Relaxed structures from a DFT study of Cl substituting for Ru at the Σ3 (112)[1-10] symmetric tilt grain boundary in CsCl-type RuAl

They can include metastable forms and reference structures, such as a clean host or a free molecule. Learned potentials proposed many of the starting structures, and made any amorphous part.

A periodic cell (Al88ClRu87), relaxed in r2SCAN with the first 24 atoms held:
176
Lattice="8.4373 5.1668 0 -8.4373 5.1668 0 0 0 27.0687" pbc="T T T"
Al 1.055 0.953 0
Ru -3.164 3.517 0
Ru 1.055 3.517 0
Ru 5.273 3.517 0
Al -3.164 6.119 0
Al 1.055 6.119 0
Al 5.273 6.119 0
Ru 1.055 8.684 0
Ru -5.273 5.135 1.256
Ru -1.054 5.135 1.256
Ru 3.164 5.135 1.256
Ru 7.382 5.135 1.256
Al -1.054 2.572 1.362
Al 3.164 2.572 1.362
Al -1.055 7.739 1.362
Al 3.164 7.739 1.362
Al -1.054 2.572 25.707
Al 3.164 2.572 25.707
Al -1.055 7.739 25.707
Al 3.164 7.739 25.707
Ru -5.273 5.135 25.813
Ru -1.054 5.135 25.813
Ru 3.164 5.135 25.813
Ru 7.382 5.135 25.813
Ru 5.271 6.844 2.45
Ru 1.051 1.682 2.455
Al -3.166 4.27 2.512
Al 1.052 4.271 2.513
Al 5.271 4.268 2.515
Ru -3.166 6.848 2.453
Ru 1.052 6.849 2.453
Al 1.052 9.438 2.515
Al -1.06 0.879 3.744
Ru -5.278 3.459 3.729
Ru -1.057 3.457 3.731
Ru 3.159 3.456 3.734
Al -5.279 6.047 3.74
Al -1.057 6.046 3.74
Al 3.162 6.046 3.739
Ru -1.057 8.623 3.736
Al -3.168 2.567 4.894
Al 1.048 2.581 4.919
Ru -7.389 5.172 4.928
Ru -3.168 5.166 4.919
Ru 1.054 5.17 4.922
Ru 5.269 5.159 4.929
Al -3.169 7.743 4.919
Al 1.054 7.746 4.915
Ru -1.06 1.749 6.166
Al -5.279 4.337 6.16
Al -1.05 4.34 6.156
Al 3.162 4.329 6.166
Ru -5.282 6.915 6.161
Ru -1.056 6.918 6.156
Ru 3.162 6.913 6.155
Al -1.063 9.499 6.168
Ru -3.158 3.434 7.316
Al -3.171 6.016 7.343
Al 1.048 0.868 7.367
Ru 5.268 3.433 7.367
Ru 1.044 3.453 7.364
Al 1.049 6.032 7.352
Al 5.265 6.013 7.354
Ru 1.057 8.62 7.356
Al -1.074 2.628 8.613
Al 3.14 2.616 8.607
Ru -5.281 5.201 8.603
Ru -1.069 5.198 8.6
Ru 3.157 5.188 8.591
Ru 7.37 5.194 8.597
Al -1.038 7.79 8.594
Al 3.192 7.795 8.578
Al -3.182 4.271 9.681
Ru 1.006 1.77 9.795
Al 1.048 4.338 9.794
Al 5.262 4.313 9.783
Ru -3.166 6.899 9.785
Ru 1.116 6.941 9.758
Ru 5.266 6.898 9.786
Al 1.038 9.514 9.786
Al -0.902 6.157 10.899
Al -1.063 0.907 11.021
Al -5.343 6.108 10.976
Al 3.173 6.062 11.019
Ru -5.277 3.51 11.078
Ru -1.087 3.532 11.134
Ru 3.153 3.487 11.072
Ru -1.07 8.651 11.077
Al -3.194 2.446 12.165
Al 1.041 2.623 12.172
Al -3.198 7.823 12.172
Al 1.059 7.792 12.171
Ru -7.371 5.225 12.278
Ru 1.054 5.238 12.263
Ru 5.274 5.165 12.277
Cl -2.66 5.099 12.507
Ru -1.062 1.648 13.542
Al 3.151 4.251 13.537
Ru -5.331 6.848 13.536
Ru -1.057 6.819 13.537
Ru 3.173 6.859 13.537
Al -1.037 9.384 13.54
Al -5.347 4.228 13.598
Al -0.796 4.13 13.683
Ru -7.4 5.185 14.829
Ru -3.162 5.217 14.788
Ru 5.278 5.201 14.802
Al -3.153 2.605 14.914
Al 1.092 2.564 14.924
Ru 1.119 5.193 14.865
Al 1.038 7.741 14.892
Al -3.179 7.772 14.888
Ru -1.033 3.446 16.04
Ru -5.29 3.468 16.015
Ru 3.18 3.484 16.012
Al -5.264 6.048 16.048
Ru -1.058 8.631 15.995
Al -1.056 0.877 16.069
Al -1.042 6.031 16.058
Al 3.194 6.069 16.068
Al -3.164 4.297 17.245
Ru 1.068 1.7 17.294
Al 1.065 4.28 17.306
Al 5.284 4.282 17.287
Ru -3.159 6.865 17.264
Ru 1.055 6.871 17.283
Ru 5.281 6.878 17.293
Al 1.052 9.445 17.296
Al -1.044 2.581 18.483
Al 3.179 2.586 18.464
Ru -5.273 5.162 18.478
Ru -1.053 5.158 18.48
Ru 3.174 5.165 18.478
Ru 7.386 5.16 18.478
Al -1.057 7.751 18.461
Al 3.162 7.755 18.468
Al 1.056 0.836 19.719
Ru -3.163 3.43 19.697
Ru 1.062 3.421 19.718
Ru 5.277 3.423 19.707
Al -3.162 6.012 19.703
Al 1.06 6.004 19.712
Al 5.279 6.006 19.718
Ru 1.054 8.587 19.714
Ru -1.053 1.729 20.913
Al -5.273 4.314 20.907
Al -1.055 4.312 20.908
Al 3.169 4.316 20.907
Ru -5.27 6.896 20.907
Ru -1.051 6.896 20.905
Ru 3.167 6.898 20.907
Al -1.055 9.482 20.907
Al -3.163 2.568 22.147
Ru -7.383 5.154 22.146
Ru -3.164 5.157 22.139
Ru 1.055 5.154 22.143
Ru 5.274 5.156 22.147
Al 1.056 2.562 22.157
Al -3.162 7.732 22.152
Al 1.057 7.729 22.156
Al -1.056 0.87 23.331
Ru -5.272 3.449 23.336
Ru -1.056 3.448 23.336
Ru 3.166 3.448 23.335
Al -5.274 6.037 23.327
Al -1.056 6.037 23.327
Al 3.162 6.037 23.328
Ru -1.055 8.614 23.335
Ru 1.054 1.675 24.617
Al -3.164 4.266 24.554
Al 1.055 4.263 24.554
Al 5.273 4.265 24.556
Ru -3.165 6.843 24.614
Ru 1.053 6.842 24.616
Ru 5.272 6.845 24.615
Al 1.054 9.43 24.556

A periodic cell (Al88ClRu87), relaxed in r2SCAN with the first 24 atoms held:
176
Lattice="8.4373 5.1668 0 -8.4373 5.1668 0 0 0 27.0687" pbc="T T T"
Al 1.055 0.953 0
Ru -3.164 3.517 0
Ru 1.055 3.517 0
Ru 5.273 3.517 0
Al -3.164 6.119 0
Al 1.055 6.119 0
Al 5.273 6.119 0
Ru 1.055 8.684 0
Ru -5.273 5.135 1.256
Ru -1.054 5.135 1.256
Ru 3.164 5.135 1.256
Ru 7.382 5.135 1.256
Al -1.054 2.572 1.362
Al 3.164 2.572 1.362
Al -1.055 7.739 1.362
Al 3.164 7.739 1.362
Al -1.054 2.572 25.707
Al 3.164 2.572 25.707
Al -1.055 7.739 25.707
Al 3.164 7.739 25.707
Ru -5.273 5.135 25.813
Ru -1.054 5.135 25.813
Ru 3.164 5.135 25.813
Ru 7.382 5.135 25.813
Ru 1.053 1.679 2.451
Al -3.166 4.268 2.51
Al 1.054 4.268 2.51
Al 5.271 4.268 2.513
Ru -3.166 6.847 2.45
Ru 1.053 6.847 2.451
Ru 5.272 6.846 2.452
Al 1.054 9.435 2.512
Al -1.056 0.876 3.741
Ru -5.273 3.455 3.731
Ru -1.057 3.451 3.725
Ru 3.162 3.454 3.731
Al -5.276 6.044 3.738
Al -1.056 6.043 3.735
Al 3.163 6.043 3.738
Ru -1.056 8.621 3.732
Al -3.162 2.572 4.913
Al 1.05 2.571 4.908
Ru -7.383 5.162 4.922
Ru -3.167 5.163 4.916
Ru 1.056 5.163 4.916
Ru 5.274 5.162 4.923
Al -3.167 7.739 4.911
Al 1.056 7.739 4.911
Al -1.055 4.316 6.135
Ru -1.056 6.904 6.148
Ru -1.055 1.733 6.163
Al -5.272 4.328 6.158
Al 3.163 4.33 6.156
Ru -5.278 6.91 6.157
Ru 3.167 6.91 6.155
Al -1.053 9.489 6.163
Ru 1.054 3.435 7.346
Al -3.169 6.027 7.342
Al 1.057 6.024 7.342
Al 1.051 0.85 7.355
Ru -3.161 3.441 7.352
Ru 5.268 3.441 7.351
Al 5.275 6.021 7.355
Ru 1.061 8.606 7.352
Ru -1.058 5.169 8.543
Al -1.052 2.597 8.601
Al 3.162 2.61 8.599
Ru -5.267 5.188 8.584
Ru 3.155 5.188 8.581
Ru 7.382 5.174 8.596
Al -1.049 7.762 8.574
Al 3.173 7.777 8.599
Al 1.032 4.308 9.75
Ru 1.052 1.722 9.78
Al -3.149 4.308 9.768
Al 5.245 4.318 9.77
Ru -3.153 6.907 9.784
Ru 1.062 6.894 9.78
Ru 5.285 6.897 9.782
Al 1.074 9.471 9.772
Al -1.025 6.039 10.892
Al -1.046 0.913 11.014
Ru 3.095 3.522 11.043
Al -5.29 6.083 11.004
Al 3.187 6.092 11.005
Ru -1.055 8.659 11.036
Ru -5.242 3.51 11.051
Ru -1.039 3.508 11.081
Al -3.306 7.85 12.066
Al 1.128 7.779 12.114
Al -3.164 2.595 12.171
Al 1.043 2.563 12.175
Ru -3.183 5.207 12.208
Ru -7.382 5.171 12.262
Ru 1.072 5.184 12.285
Ru 5.293 5.191 12.252
Ru -1.064 1.653 13.534
Al -1.04 4.109 13.533
Al -5.241 4.256 13.533
Al 3.202 4.25 13.535
Cl -1.751 6.635 13.534
Ru 3.147 6.846 13.534
Ru -5.284 6.855 13.534
Al -1.047 9.49 13.533
Ru -7.384 5.173 14.805
Ru 1.068 5.189 14.78
Ru 5.293 5.192 14.817
Al -3.163 2.596 14.896
Al 1.043 2.566 14.892
Ru -3.185 5.207 14.859
Al 1.128 7.782 14.953
Al -3.307 7.85 15.002
Ru -5.242 3.512 16.015
Ru -1.039 3.511 15.985
Ru 3.095 3.523 16.025
Ru -1.055 8.661 16.031
Al -1.047 0.916 16.054
Al -5.291 6.084 16.064
Al 3.185 6.093 16.063
Al -1.028 6.041 16.176
Ru 1.051 1.723 17.287
Al -3.148 4.31 17.299
Al 1.033 4.31 17.317
Al 5.245 4.319 17.298
Ru -3.154 6.909 17.285
Ru 1.061 6.896 17.287
Ru 5.284 6.898 17.285
Al 1.075 9.473 17.296
Al -1.053 2.598 18.466
Al 3.16 2.611 18.469
Ru -5.266 5.19 18.484
Ru -1.057 5.171 18.525
Ru 3.156 5.19 18.486
Ru 7.382 5.175 18.472
Al -1.05 7.764 18.494
Al 3.172 7.779 18.468
Al 1.052 0.851 19.713
Ru -3.161 3.442 19.715
Ru 1.052 3.436 19.721
Ru 5.267 3.441 19.717
Al -3.168 6.028 19.726
Al 1.058 6.025 19.726
Al 5.276 6.022 19.713
Ru 1.06 8.606 19.716
Ru -1.054 1.734 20.905
Al -5.273 4.329 20.911
Al -1.056 4.317 20.933
Al 3.161 4.33 20.912
Ru -5.277 6.911 20.912
Ru -1.055 6.905 20.92
Ru 3.168 6.912 20.913
Al -1.055 9.491 20.905
Ru -7.384 5.162 22.146
Ru 5.273 5.162 22.145
Al -3.161 2.571 22.155
Al 1.051 2.571 22.159
Ru -3.167 5.163 22.153
Ru 1.055 5.163 22.152
Al -3.167 7.739 22.157
Al 1.057 7.74 22.157
Al -1.057 0.876 23.327
Ru -5.272 3.455 23.338
Ru -1.056 3.451 23.343
Ru 3.163 3.454 23.338
Al -5.278 6.044 23.33
Al -1.057 6.042 23.334
Al 3.163 6.044 23.33
Ru -1.056 8.621 23.337
Ru 1.052 1.678 24.619
Al -3.165 4.268 24.559
Al 1.055 4.267 24.558
Al 5.272 4.268 24.556
Ru -3.166 6.847 24.619
Ru 1.053 6.847 24.619
Ru 5.272 6.846 24.618
Al 1.054 9.434 24.556

A periodic cell (Al88ClRu87), relaxed in r2SCAN with the first 24 atoms held:
176
Lattice="8.4373 5.1668 0 -8.4373 5.1668 0 0 0 27.0687" pbc="T T T"
Al 1.055 0.953 0
Ru -3.164 3.517 0
Ru 1.055 3.517 0
Ru 5.273 3.517 0
Al -3.164 6.119 0
Al 1.055 6.119 0
Al 5.273 6.119 0
Ru 1.055 8.684 0
Ru -5.273 5.135 1.256
Ru -1.054 5.135 1.256
Ru 3.164 5.135 1.256
Ru 7.382 5.135 1.256
Al -1.054 2.572 1.362
Al 3.164 2.572 1.362
Al -1.055 7.739 1.362
Al 3.164 7.739 1.362
Al -1.054 2.572 25.707
Al 3.164 2.572 25.707
Al -1.055 7.739 25.707
Al 3.164 7.739 25.707
Ru -5.273 5.135 25.813
Ru -1.054 5.135 25.813
Ru 3.164 5.135 25.813
Ru 7.382 5.135 25.813
Ru -3.172 6.854 2.448
Ru 1.058 6.855 2.45
Ru 1.052 1.682 2.455
Al -3.161 4.272 2.515
Al 1.049 4.27 2.503
Al 5.269 4.275 2.514
Ru 5.275 6.852 2.453
Al 1.056 9.441 2.518
Ru -5.268 3.464 3.734
Ru -1.052 3.452 3.737
Ru 3.152 3.463 3.726
Al -1.06 6.036 3.696
Al -5.277 6.051 3.745
Al 3.166 6.054 3.739
Ru -1.057 8.631 3.73
Al -1.053 0.886 3.755
Al -3.154 2.584 4.923
Al 1.045 2.577 4.928
Ru -7.379 5.173 4.935
Ru -3.161 5.176 4.923
Ru 1.05 5.17 4.902
Ru 5.272 5.178 4.926
Al -3.187 7.756 4.897
Al 1.064 7.759 4.912
Al 3.153 4.343 6.145
Ru -1.069 6.904 6.071
Ru -1.054 1.732 6.197
Al -5.259 4.348 6.171
Al -1.048 4.324 6.167
Ru -5.279 6.924 6.168
Ru 3.166 6.931 6.156
Al -1.045 9.503 6.166
Ru 5.266 3.468 7.345
Al 1.004 6.057 7.293
Al 1.051 0.872 7.386
Ru -3.145 3.469 7.367
Ru 1.056 3.46 7.366
Al -3.137 6.054 7.354
Al 5.258 6.055 7.358
Ru 1.077 8.637 7.378
Al -1.024 7.708 8.383
Ru 3.048 5.265 8.547
Al -1.037 2.62 8.615
Al 3.153 2.651 8.601
Ru -1.039 5.211 8.617
Ru -5.211 5.253 8.6
Al 3.194 7.845 8.607
Ru 7.35 5.159 8.651
Al 4.996 4.45 9.623
Ru 1.072 1.742 9.828
Al 1.043 4.313 9.817
Al -3.153 4.36 9.794
Ru 1.063 6.924 9.777
Ru 5.284 6.934 9.804
Ru -3.12 7.006 9.82
Al 1.18 9.536 9.763
Cl -1.524 8.875 10.7
Al -1.008 1.095 11.038
Al -1.026 6.029 11.05
Al -5.233 6.089 11.018
Al 3.172 6.096 11.023
Ru -5.258 3.515 11.095
Ru -1.057 3.544 11.088
Ru 3.17 3.508 11.089
Al -3.147 2.594 12.197
Al 1.052 2.675 12.201
Ru 5.339 5.146 12.182
Al 1.083 7.81 12.203
Ru -3.128 5.214 12.289
Ru -7.345 5.252 12.302
Ru 1.062 5.271 12.303
Al -3.283 7.695 12.33
Ru -1.03 1.627 13.538
Al 3.201 4.225 13.546
Ru 3.24 6.798 13.531
Al -5.253 4.205 13.556
Al -1.036 4.218 13.562
Ru -5.327 6.806 13.563
Ru -1.042 6.831 13.591
Al -1.04 9.383 13.64
Ru -7.366 5.169 14.846
Ru -3.167 5.203 14.807
Ru 1.092 5.178 14.819
Ru 5.286 5.194 14.817
Al -3.137 2.59 14.917
Al 1.05 2.572 14.921
Al 1.087 7.732 14.913
Al -3.157 7.768 14.957
Ru -5.256 3.476 16.006
Ru -1.04 3.485 16.003
Ru 3.157 3.477 16.01
Ru -1.023 8.628 16.043
Al -1.05 0.884 16.06
Al -1.04 6.05 16.065
Al -5.265 6.059 16.078
Al 3.193 6.058 16.063
Ru 1.058 1.7 17.293
Al -3.149 4.284 17.291
Al 1.062 4.278 17.307
Al 5.282 4.291 17.275
Ru -3.153 6.871 17.301
Ru 1.073 6.862 17.288
Ru 5.29 6.875 17.292
Al 1.077 9.441 17.312
Al -1.045 2.591 18.471
Al 3.169 2.588 18.47
Ru -5.26 5.163 18.484
Ru -1.046 5.165 18.483
Ru 3.176 5.162 18.48
Ru 7.392 5.163 18.479
Al -1.04 7.75 18.483
Al 3.175 7.753 18.469
Al 1.063 0.835 19.719
Ru -3.157 3.424 19.714
Ru 1.062 3.42 19.72
Ru 5.279 3.425 19.708
Al -3.155 6.005 19.725
Al 1.064 6.002 19.72
Al 5.282 6.005 19.717
Ru 1.065 8.585 19.72
Ru -1.048 1.729 20.91
Al -5.267 4.315 20.911
Al -1.05 4.314 20.911
Al 3.17 4.314 20.909
Ru -5.267 6.897 20.911
Ru -1.047 6.895 20.916
Ru 3.171 6.896 20.91
Al -1.05 9.479 20.908
Ru -7.38 5.153 22.147
Ru -3.16 5.154 22.149
Ru 1.059 5.153 22.148
Ru 5.277 5.154 22.146
Al -3.159 2.563 22.156
Al 1.059 2.562 22.158
Al -3.16 7.731 22.153
Al 1.061 7.728 22.159
Al -1.054 0.87 23.329
Ru -5.27 3.448 23.337
Ru -1.052 3.446 23.337
Ru 3.167 3.448 23.337
Al -5.273 6.037 23.33
Al -1.053 6.035 23.333
Al 3.166 6.037 23.329
Ru -1.052 8.614 23.337
Ru 1.054 1.674 24.617
Al -3.162 4.264 24.558
Al 1.056 4.263 24.557
Al 5.274 4.264 24.556
Ru -3.164 6.843 24.617
Ru 1.055 6.842 24.618
Ru 5.274 6.842 24.617
Al 1.056 9.43 24.556

A periodic cell (Al88ClRu87), relaxed in r2SCAN with the first 24 atoms held:
176
Lattice="8.4373 5.1668 0 -8.4373 5.1668 0 0 0 27.0687" pbc="T T T"
Al 1.055 0.953 0
Ru -3.164 3.517 0
Ru 1.055 3.517 0
Ru 5.273 3.517 0
Al -3.164 6.119 0
Al 1.055 6.119 0
Al 5.273 6.119 0
Ru 1.055 8.684 0
Ru -5.273 5.135 1.256
Ru -1.054 5.135 1.256
Ru 3.164 5.135 1.256
Ru 7.382 5.135 1.256
Al -1.054 2.572 1.362
Al 3.164 2.572 1.362
Al -1.055 7.739 1.362
Al 3.164 7.739 1.362
Al -1.054 2.572 25.707
Al 3.164 2.572 25.707
Al -1.055 7.739 25.707
Al 3.164 7.739 25.707
Ru -5.273 5.135 25.813
Ru -1.054 5.135 25.813
Ru 3.164 5.135 25.813
Ru 7.382 5.135 25.813
Ru 5.271 6.841 2.448
Ru 1.052 1.68 2.455
Al -3.165 4.266 2.511
Al 1.054 4.269 2.516
Al 5.273 4.264 2.516
Ru -3.165 6.845 2.452
Ru 1.054 6.847 2.455
Al 1.053 9.436 2.515
Al -1.059 0.876 3.743
Ru -5.277 3.455 3.729
Ru -1.054 3.454 3.731
Ru 3.162 3.453 3.736
Al -5.278 6.044 3.741
Al -1.055 6.043 3.742
Al 3.163 6.043 3.744
Ru -1.053 8.619 3.738
Al -3.166 2.558 4.884
Al 1.051 2.578 4.921
Ru -7.387 5.168 4.927
Ru -3.166 5.16 4.916
Ru 1.057 5.167 4.928
Ru 5.272 5.152 4.931
Al -3.164 7.737 4.918
Al 1.058 7.743 4.922
Ru -1.057 1.742 6.164
Al -5.281 4.334 6.157
Al -1.048 4.335 6.159
Al 3.166 4.325 6.172
Ru -5.278 6.912 6.16
Ru -1.051 6.912 6.161
Ru 3.168 6.908 6.164
Al -1.057 9.492 6.172
Ru -3.164 3.413 7.295
Al -3.163 6.004 7.334
Al 1.053 0.866 7.363
Ru 5.274 3.419 7.367
Ru 1.045 3.453 7.367
Al 1.057 6.033 7.364
Al 5.274 5.995 7.359
Ru 1.065 8.62 7.367
Al -1.079 2.621 8.599
Al 3.138 2.614 8.608
Ru -5.272 5.199 8.604
Ru -1.057 5.198 8.607
Ru 3.162 5.181 8.603
Ru 7.385 5.183 8.602
Al -1.027 7.781 8.609
Al 3.188 7.786 8.599
Al -3.165 4.252 9.612
Ru 0.993 1.767 9.788
Al 1.045 4.331 9.811
Al 5.274 4.29 9.774
Ru -3.164 6.879 9.779
Ru 1.117 6.933 9.79
Ru 5.274 6.882 9.798
Al 1.066 9.496 9.81
Al -1.06 0.881 11.033
Al 3.17 6.045 11.032
Al -5.382 6.124 10.954
Al -0.946 6.128 10.953
Ru -5.212 3.5 11.117
Ru -1.115 3.503 11.117
Ru 3.166 3.473 11.084
Ru -1.058 8.642 11.085
Al -3.164 2.306 12.212
Al 1.022 2.64 12.165
Al -3.166 7.7 12.181
Al 1.086 7.807 12.165
Cl -3.166 4.731 12.342
Ru 5.273 5.064 12.277
Ru -7.367 5.239 12.285
Ru 1.035 5.241 12.286
Ru -5.35 6.842 13.543
Ru -0.983 6.841 13.544
Ru -1.054 1.661 13.552
Al 3.133 4.231 13.55
Ru 3.161 6.829 13.551
Al -1.029 9.396 13.552
Al -5.439 4.201 13.651
Al -0.891 4.198 13.653
Ru -3.164 5.245 14.696
Ru 5.27 5.215 14.795
Al -3.164 2.62 14.926
Al 1.071 2.588 14.914
Ru -7.424 5.201 14.864
Ru 1.092 5.2 14.865
Al -3.166 7.789 14.877
Al 1.038 7.755 14.913
Ru -5.288 3.468 16.027
Ru -1.04 3.466 16.029
Ru 3.171 3.483 16.01
Al -5.265 6.049 16.048
Al -1.064 6.049 16.05
Ru -1.063 8.648 16.01
Al -1.073 0.896 16.077
Al 3.18 6.065 16.078
Al -3.164 4.323 17.214
Ru 1.063 1.712 17.291
Al 1.06 4.288 17.309
Al 5.274 4.296 17.28
Ru -3.165 6.877 17.252
Ru 1.045 6.878 17.291
Ru 5.272 6.892 17.295
Al 1.051 9.454 17.307
Al -1.048 2.591 18.476
Al 3.173 2.591 18.464
Ru -5.27 5.167 18.474
Ru -1.059 5.167 18.475
Ru 3.168 5.169 18.482
Ru 7.379 5.168 18.482
Al -1.066 7.757 18.463
Al 3.155 7.759 18.475
Al 1.053 0.842 19.715
Ru -3.166 3.441 19.689
Ru 1.057 3.426 19.719
Ru 5.272 3.431 19.703
Al -3.164 6.021 19.698
Al 1.055 6.009 19.714
Al 5.273 6.014 19.72
Ru 1.048 8.593 19.718
Ru -1.056 1.735 20.91
Al -5.275 4.318 20.906
Al -1.059 4.317 20.906
Al 3.166 4.319 20.909
Ru -5.274 6.9 20.905
Ru -1.055 6.9 20.906
Ru 3.164 6.902 20.91
Al -1.06 9.486 20.909
Al -3.166 2.574 22.143
Ru -7.385 5.158 22.144
Ru -3.167 5.162 22.137
Ru 1.052 5.157 22.143
Ru 5.271 5.162 22.147
Al -3.165 7.737 22.149
Al 1.054 2.566 22.157
Al 1.054 7.733 22.157
Al -1.057 0.873 23.33
Ru -5.273 3.452 23.336
Ru -1.057 3.451 23.335
Ru 3.164 3.451 23.336
Al -5.276 6.04 23.326
Al -1.059 6.04 23.327
Al 3.16 6.04 23.33
Ru -1.057 8.617 23.335
Ru 1.053 1.676 24.617
Al -3.165 4.268 24.553
Al 1.054 4.265 24.555
Al 5.272 4.267 24.556
Ru -3.166 6.845 24.614
Ru 1.052 6.843 24.616
Ru 5.271 6.847 24.614
Al 1.053 9.432 24.555

A slab (Al88ClRu87, net moment 7.2 μB), relaxed in r2SCAN with the first 24 atoms held:
176
Lattice="8.4373 5.1668 0 -8.4373 5.1668 0 0 0 38.54" pbc="T T F"
Al -1.054 2.571 17.3
Al 3.165 2.571 17.3
Al -1.054 7.738 17.3
Al 3.165 7.738 17.3
Ru -5.272 5.135 17.399
Ru -1.054 5.135 17.399
Ru 3.165 5.136 17.399
Ru 7.383 5.135 17.399
Al 1.055 0.956 18.665
Ru -3.163 3.521 18.657
Ru 1.055 3.522 18.657
Ru 5.274 3.521 18.657
Al -3.163 6.123 18.665
Al 1.055 6.123 18.665
Al 5.274 6.123 18.665
Ru 1.055 8.688 18.657
Ru -5.272 5.139 19.915
Ru -1.054 5.139 19.915
Ru 3.165 5.139 19.915
Ru 7.383 5.139 19.915
Al -1.054 2.576 20.02
Al 3.165 2.576 20.02
Al -1.054 7.743 20.02
Al 3.165 7.743 20.02
Al -3.164 2.477 6.499
Al 1.054 2.477 6.499
Ru -7.38 5.082 6.529
Ru -3.161 5.082 6.529
Ru 1.058 5.082 6.529
Ru 5.276 5.082 6.529
Al -3.164 7.644 6.499
Al 1.054 7.644 6.499
Ru -5.274 3.549 7.521
Ru -1.055 3.548 7.522
Ru 3.163 3.549 7.521
Ru -1.055 8.715 7.522
Al -1.052 0.948 7.648
Al -5.271 6.115 7.648
Al -1.052 6.115 7.648
Al 3.167 6.115 7.648
Ru 1.056 1.722 8.864
Al -3.163 4.295 8.901
Al 1.056 4.295 8.901
Al 5.274 4.295 8.901
Ru -3.162 6.889 8.864
Ru 1.056 6.889 8.864
Ru 5.275 6.889 8.864
Al 1.056 9.462 8.901
Al -1.053 2.616 10.022
Al 3.166 2.616 10.022
Al -1.053 7.782 10.022
Al 3.166 7.783 10.022
Ru -5.272 5.186 10.065
Ru -1.054 5.186 10.065
Ru 3.165 5.186 10.065
Ru 7.383 5.185 10.065
Al 1.056 0.852 11.297
Ru -3.163 3.433 11.286
Ru 1.055 3.433 11.286
Ru 5.274 3.433 11.286
Al -3.163 6.019 11.297
Al 1.056 6.019 11.297
Al 5.275 6.019 11.297
Ru 1.055 8.6 11.286
Ru -1.053 1.73 12.478
Al -5.273 4.315 12.492
Al -1.054 4.315 12.493
Al 3.164 4.315 12.493
Ru -5.272 6.896 12.478
Ru -1.053 6.896 12.478
Ru 3.165 6.896 12.478
Al -1.054 9.482 12.492
Al -3.163 2.567 13.734
Al 1.056 2.567 13.734
Ru -7.383 5.157 13.729
Ru -3.164 5.157 13.729
Ru 1.055 5.157 13.729
Ru 5.273 5.157 13.729
Al -3.163 7.733 13.734
Al 1.056 7.733 13.734
Al -1.056 0.875 14.909
Ru 3.165 3.45 14.921
Ru -5.273 3.45 14.921
Ru -1.054 3.451 14.922
Al -5.275 6.041 14.909
Al -1.056 6.042 14.908
Al 3.163 6.041 14.908
Ru -1.054 8.617 14.921
Al -3.165 4.267 16.141
Al 1.055 4.267 16.141
Al 5.273 4.267 16.141
Al 1.055 9.434 16.142
Ru 1.054 1.681 16.205
Ru -3.165 6.847 16.205
Ru 1.054 6.847 16.205
Ru 5.272 6.847 16.205
Ru 1.054 1.688 21.118
Ru -3.163 6.855 21.119
Ru 1.053 6.855 21.118
Ru 5.273 6.854 21.118
Al -3.163 4.275 21.179
Al 1.053 4.276 21.178
Al 5.274 4.275 21.176
Al 1.054 9.442 21.176
Al -1.056 0.876 22.4
Ru -5.273 3.456 22.392
Ru -1.054 3.455 22.401
Ru 3.163 3.456 22.392
Al -5.274 6.042 22.4
Al -1.056 6.044 22.405
Al 3.162 6.043 22.4
Ru -1.055 8.623 22.398
Al -3.165 2.581 23.59
Al 1.056 2.581 23.59
Ru -7.384 5.17 23.592
Ru -3.163 5.171 23.598
Ru 1.053 5.171 23.597
Ru 5.274 5.17 23.592
Al -3.165 7.749 23.591
Al 1.056 7.749 23.592
Ru -1.055 1.738 24.823
Al -5.277 4.313 24.812
Al -1.055 4.324 24.836
Al 3.168 4.313 24.812
Ru -5.272 6.897 24.823
Ru -1.054 6.91 24.83
Ru 3.163 6.897 24.822
Al -1.054 9.494 24.835
Al 1.05 0.86 26.026
Ru -3.168 3.444 26.043
Ru 1.06 3.445 26.042
Ru 5.279 3.446 26.045
Al -3.161 6.032 26.038
Al 1.053 6.032 26.037
Al 5.279 6.026 26.027
Ru 1.051 8.613 26.046
Al -1.053 2.604 27.241
Al 3.176 2.575 27.249
Ru -5.274 5.152 27.232
Ru 3.166 5.152 27.232
Al 3.155 7.742 27.249
Ru -1.053 5.194 27.272
Ru 7.383 5.185 27.278
Al -1.054 7.776 27.273
Ru 1.047 1.736 28.456
Al -3.168 4.335 28.493
Al 1.062 4.335 28.493
Al 5.265 4.324 28.508
Ru -3.139 6.905 28.486
Ru 1.031 6.905 28.486
Ru 5.284 6.903 28.457
Al 1.066 9.491 28.509
Ru -1.053 3.502 29.646
Al -5.272 6.006 29.578
Al 3.165 6.005 29.577
Al -1.053 0.926 29.717
Ru -5.259 3.417 29.667
Ru 3.152 3.417 29.667
Al -1.054 6.061 29.744
Ru -1.054 8.642 29.751
Al -3.094 2.645 30.879
Al 0.989 2.645 30.879
Al -3.16 7.823 30.869
Al 1.053 7.824 30.87
Ru -7.316 5.248 30.977
Ru -3.233 5.225 30.99
Ru 1.125 5.226 30.99
Ru 5.208 5.248 30.977
Al -1.054 4.34 31.949
Ru -5.269 6.74 31.957
Ru 3.162 6.74 31.955
Al -1.053 9.627 31.978
Ru -1.054 1.79 32.141
Al -5.29 4.12 32.053
Al 3.183 4.12 32.051
Cl 7.388 5.39 34.03
